Relaxed structures: Fm-3m CdO(100) on P42/mnm TiO2(100)

6 cells of CdO(100) on 5 of TiO2(100), with [01-3] along [012]; the film is strained by +2.8% and −0.6% in the plane and −0.8% along its normal. The learned potential PET-MAD placed the film on the substrate, for up to three pairs of terminations. DFT then relaxed up to 6 Å on each side of the interface, with the rest of the substrate held and the rest of the film rigid, and the same atoms of each slab alone.

The interface (60 Cd, 140 O and 40 Ti atoms), relaxed in r2SCAN+rVV10:
240
Lattice="-5.9148 4.5875 0 -2.9574 -9.175 0 0 0 56" pbc="T T F"
O -2.959 -7.46 7.419
O -5.917 -2.873 7.419
O -2.959 -2.873 7.419
O -5.917 1.715 7.419
O -2.959 1.715 7.419
Ti -4.44 -6.964 8.394
Ti -7.397 -2.377 8.394
Ti -4.44 -2.376 8.394
Ti -1.482 -2.377 8.394
Ti -4.44 2.211 8.394
O -5.912 -5.762 9.176
O -2.955 -5.762 9.176
O -5.912 -1.175 9.176
O -2.955 -1.175 9.176
O -5.912 3.413 9.176
O -7.393 -3.583 9.762
O -4.435 -3.583 9.762
O -1.478 -3.583 9.762
O -4.435 1.005 9.762
O -1.478 1.005 9.762
Ti -5.925 -4.62 10.636
Ti -2.967 -4.62 10.636
Ti -5.925 -0.033 10.636
Ti -2.967 -0.033 10.636
Ti -5.925 4.555 10.636
O -7.394 -5.435 11.531
O -4.437 -5.435 11.531
O -7.394 -0.848 11.531
O -4.437 -0.848 11.531
O -1.479 -0.848 11.531
O -2.957 -7.725 12.045
O -5.914 -3.138 12.045
O -2.957 -3.138 12.045
O -5.914 1.45 12.045
O -2.957 1.45 12.045
Ti -4.436 -6.881 12.949
Ti -7.394 -2.294 12.949
Ti -4.436 -2.294 12.949
Ti -1.479 -2.294 12.949
Ti -4.436 2.294 12.949
O -5.915 -5.983 13.847
O -2.957 -5.983 13.847
O -5.915 -1.396 13.847
O -2.957 -1.396 13.847
O -5.915 3.192 13.847
O -7.393 -3.69 14.345
O -4.436 -3.689 14.345
O -1.479 -3.689 14.345
O -4.436 0.898 14.345
O -1.479 0.898 14.345
Ti -5.915 -4.588 15.243
Ti -2.957 -4.588 15.243
Ti -5.915 0 15.243
Ti -2.957 0 15.243
Ti 0 0 15.243
O -7.393 -5.485 16.141
O -4.436 -5.485 16.141
O -7.393 -0.898 16.141
O -4.436 -0.898 16.141
O -1.479 -0.898 16.141
O -2.957 -7.779 16.639
O -5.915 -3.192 16.639
O -2.957 -3.192 16.639
O -5.915 1.396 16.639
O -2.957 1.396 16.639
Ti -4.436 -6.881 17.537
Ti -7.394 -2.294 17.537
Ti -4.436 -2.294 17.537
Ti -1.479 -2.294 17.537
Ti -4.436 2.294 17.537
O -5.915 -5.983 18.435
O -2.957 -5.983 18.435
O -5.915 -1.396 18.435
O -2.957 -1.396 18.435
O -5.915 3.192 18.435
O -7.393 -3.69 18.933
O -4.436 -3.689 18.933
O -1.479 -3.689 18.933
O -4.436 0.898 18.933
O -1.479 0.898 18.933
Ti -5.915 -4.588 19.831
Ti -2.957 -4.588 19.831
Ti -5.915 0 19.831
Ti -2.957 0 19.831
Ti 0 0 19.831
O -7.399 -5.468 20.732
O -4.436 -5.458 20.696
O -7.392 -0.868 20.721
O -4.429 -0.87 20.716
O -1.482 -0.876 20.747
O -2.915 -7.747 21.206
O -2.997 1.42 21.229
O -5.909 -3.172 21.268
O -2.94 -3.183 21.274
O -5.926 1.394 21.293
Ti -4.387 -6.955 22.012
Ti -1.519 -2.371 22.145
Ti -4.446 2.263 22.145
Ti -7.293 -2.217 22.173
Ti -4.492 -2.248 22.227
O -5.899 -5.885 22.949
O -2.976 -5.889 22.965
O -5.896 -1.3 22.989
O -2.942 -1.288 23.041
O -5.941 3.266 23.02
O -1.467 1.075 23.445
O -7.397 -3.478 23.628
O -4.421 -3.529 23.593
O -1.53 -3.494 23.727
O -4.418 1.138 23.676
Ti -5.917 -4.685 24.283
Ti -2.954 0.017 24.319
Ti -5.878 4.553 24.302
Ti -2.929 -4.74 24.352
Ti -5.948 0.287 24.898
O -7.388 -5.298 25.278
O -7.42 -0.847 25.317
O -4.486 -5.184 25.38
O -1.42 -0.213 25.438
O -4.283 -0.578 25.457
O -6.112 1.204 26.369
Cd -6.921 -1.988 27.541
Cd -5.231 2.92 27.464
Cd -3.98 -8.11 27.623
Cd -5.207 -4.979 27.608
Cd -3.777 -0.457 27.623
O -3.056 1.944 27.648
O -7.75 -4.068 27.742
Cd -2.382 -3.331 27.666
O -4.77 -2.65 27.673
O -2.915 -5.448 27.796
O -1.682 -1.265 27.863
O -5.374 -4.923 29.945
Cd -4.638 -2.645 29.948
O -3.972 -0.32 29.884
Cd -3.143 1.956 29.94
O -5.336 2.642 29.903
O -3.893 -7.984 29.994
Cd -3.124 -5.702 29.992
Cd -7.577 -4.156 29.973
O -2.357 -3.396 30.012
O -6.801 -1.799 29.965
Cd -1.627 -1.116 30.033
Cd -6.109 0.434 30.011
Cd -3.876 -7.984 32.283
O -3.137 -5.69 32.283
Cd -5.355 -4.926 32.283
O -7.573 -4.161 32.283
Cd -2.398 -3.396 32.283
O -4.616 -2.632 32.283
Cd -6.834 -1.867 32.283
O -1.658 -1.103 32.283
Cd -3.876 -0.338 32.283
O -6.094 0.426 32.283
O -3.137 1.956 32.283
Cd -5.355 2.72 32.283
O -3.876 -7.984 34.618
Cd -3.137 -5.69 34.618
O -5.355 -4.926 34.618
Cd -7.573 -4.161 34.618
O -2.398 -3.396 34.618
Cd -4.616 -2.632 34.618
O -6.834 -1.867 34.618
Cd -1.658 -1.103 34.618
O -3.876 -0.338 34.618
Cd -6.094 0.426 34.618
Cd -3.137 1.956 34.618
O -5.355 2.72 34.618
Cd -3.876 -7.984 36.952
O -3.137 -5.69 36.952
Cd -5.355 -4.926 36.952
O -7.573 -4.161 36.952
Cd -2.398 -3.396 36.952
O -4.616 -2.632 36.952
Cd -6.834 -1.867 36.952
O -1.658 -1.103 36.952
Cd -3.876 -0.338 36.952
O -6.094 0.426 36.952
O -3.137 1.956 36.952
Cd -5.355 2.72 36.952
O -3.876 -7.984 39.287
Cd -3.137 -5.69 39.287
O -5.355 -4.926 39.287
Cd -7.573 -4.161 39.287
O -2.398 -3.396 39.287
Cd -4.616 -2.632 39.287
O -6.834 -1.867 39.287
Cd -1.658 -1.103 39.287
O -3.876 -0.338 39.287
Cd -6.094 0.426 39.287
Cd -3.137 1.956 39.287
O -5.355 2.72 39.287
Cd -3.876 -7.984 41.622
O -3.137 -5.69 41.622
Cd -5.355 -4.926 41.622
O -7.573 -4.161 41.622
Cd -2.398 -3.396 41.622
O -4.616 -2.632 41.622
Cd -6.834 -1.867 41.622
O -1.658 -1.103 41.622
Cd -3.876 -0.338 41.622
O -6.094 0.426 41.622
O -3.137 1.956 41.622
Cd -5.355 2.72 41.622
O -3.876 -7.984 43.957
Cd -3.137 -5.69 43.957
O -5.355 -4.926 43.957
Cd -7.573 -4.161 43.957
O -2.398 -3.396 43.957
Cd -4.616 -2.632 43.957
O -6.834 -1.867 43.957
Cd -1.658 -1.103 43.957
O -3.876 -0.338 43.957
Cd -6.094 0.426 43.957
Cd -3.137 1.956 43.957
O -5.355 2.72 43.957
Cd -3.877 -7.986 46.273
O -3.137 -5.69 46.263
Cd -5.356 -4.928 46.273
O -7.574 -4.161 46.263
Cd -2.398 -3.399 46.273
O -4.616 -2.632 46.263
Cd -6.834 -1.87 46.273
O -1.659 -1.103 46.263
Cd -3.877 -0.341 46.273
O -6.095 0.426 46.263
O -3.138 1.955 46.263
Cd -5.356 2.718 46.273
O -3.878 -7.984 48.584
Cd -3.137 -5.692 48.574
O -5.357 -4.925 48.584
Cd -7.573 -4.162 48.574
O -2.4 -3.396 48.584
Cd -4.615 -2.633 48.574
O -6.836 -1.867 48.584
Cd -1.658 -1.104 48.574
O -3.878 -0.338 48.584
Cd -6.094 0.425 48.574
Cd -3.137 1.954 48.574
O -5.357 2.72 48.584

The strained slab of Fm-3m CdO(100) alone (60 Cd and 60 O atoms), relaxed in r2SCAN+rVV10:
120
Lattice="-5.9148 4.5875 0 -2.9574 -9.175 0 0 0 34.56" pbc="T T F"
Cd -3.867 -7.982 6.825
O -3.129 -5.686 6.816
Cd -5.345 -4.924 6.825
O -7.565 -4.157 6.816
Cd -2.388 -3.395 6.825
O -4.608 -2.628 6.816
Cd -6.824 -1.865 6.825
O -1.65 -1.099 6.816
Cd -3.867 -0.336 6.825
O -6.086 0.43 6.816
O -3.129 1.96 6.816
Cd -5.345 2.722 6.825
O -3.868 -7.98 9.136
Cd -3.129 -5.689 9.127
O -5.347 -4.921 9.136
Cd -7.565 -4.16 9.127
O -2.389 -3.392 9.136
Cd -4.607 -2.631 9.127
O -6.825 -1.863 9.136
Cd -1.65 -1.101 9.127
O -3.868 -0.334 9.136
Cd -6.086 0.428 9.127
Cd -3.129 1.957 9.127
O -5.347 2.724 9.136
Cd -3.867 -7.98 11.443
O -3.128 -5.686 11.443
Cd -5.346 -4.922 11.443
O -7.564 -4.157 11.443
Cd -2.388 -3.392 11.443
O -4.606 -2.628 11.443
Cd -6.824 -1.863 11.443
O -1.649 -1.099 11.443
Cd -3.867 -0.334 11.443
O -6.085 0.431 11.443
O -3.128 1.96 11.443
Cd -5.346 2.724 11.443
O -3.867 -7.98 13.778
Cd -3.128 -5.686 13.778
O -5.346 -4.922 13.778
Cd -7.564 -4.157 13.778
O -2.388 -3.392 13.778
Cd -4.606 -2.628 13.778
O -6.824 -1.863 13.778
Cd -1.649 -1.099 13.778
O -3.867 -0.334 13.778
Cd -6.085 0.431 13.778
Cd -3.128 1.96 13.778
O -5.346 2.724 13.778
Cd -3.867 -7.98 16.113
O -3.128 -5.686 16.113
Cd -5.346 -4.922 16.113
O -7.564 -4.157 16.113
Cd -2.388 -3.392 16.113
O -4.606 -2.628 16.113
Cd -6.824 -1.863 16.113
O -1.649 -1.099 16.113
Cd -3.867 -0.334 16.113
O -6.085 0.431 16.113
O -3.128 1.96 16.113
Cd -5.346 2.724 16.113
O -3.867 -7.98 18.448
Cd -3.128 -5.686 18.448
O -5.346 -4.922 18.448
Cd -7.564 -4.157 18.448
O -2.388 -3.392 18.448
Cd -4.606 -2.628 18.448
O -6.824 -1.863 18.448
Cd -1.649 -1.099 18.448
O -3.867 -0.334 18.448
Cd -6.085 0.431 18.448
Cd -3.128 1.96 18.448
O -5.346 2.724 18.448
Cd -3.867 -7.98 20.782
O -3.128 -5.686 20.782
Cd -5.346 -4.922 20.782
O -7.564 -4.157 20.782
Cd -2.388 -3.392 20.782
O -4.606 -2.628 20.782
Cd -6.824 -1.863 20.782
O -1.649 -1.099 20.782
Cd -3.867 -0.334 20.782
O -6.085 0.431 20.782
O -3.128 1.96 20.782
Cd -5.346 2.724 20.782
O -3.867 -7.98 23.117
Cd -3.128 -5.686 23.117
O -5.346 -4.922 23.117
Cd -7.564 -4.157 23.117
O -2.388 -3.392 23.117
Cd -4.606 -2.628 23.117
O -6.824 -1.863 23.117
Cd -1.649 -1.099 23.117
O -3.867 -0.334 23.117
Cd -6.085 0.431 23.117
Cd -3.128 1.96 23.117
O -5.346 2.724 23.117
Cd -3.868 -7.982 25.433
O -3.128 -5.686 25.423
Cd -5.346 -4.924 25.433
O -7.564 -4.157 25.423
Cd -2.389 -3.395 25.433
O -4.607 -2.628 25.423
Cd -6.825 -1.865 25.433
O -1.649 -1.099 25.423
Cd -3.868 -0.336 25.433
O -6.086 0.43 25.423
O -3.128 1.959 25.423
Cd -5.346 2.722 25.433
O -3.869 -7.98 27.744
Cd -3.127 -5.688 27.734
O -5.348 -4.921 27.744
Cd -7.564 -4.158 27.734
O -2.39 -3.392 27.744
Cd -4.606 -2.629 27.734
O -6.827 -1.863 27.744
Cd -1.649 -1.1 27.734
O -3.869 -0.334 27.744
Cd -6.085 0.429 27.734
Cd -3.127 1.958 27.734
O -5.348 2.725 27.744
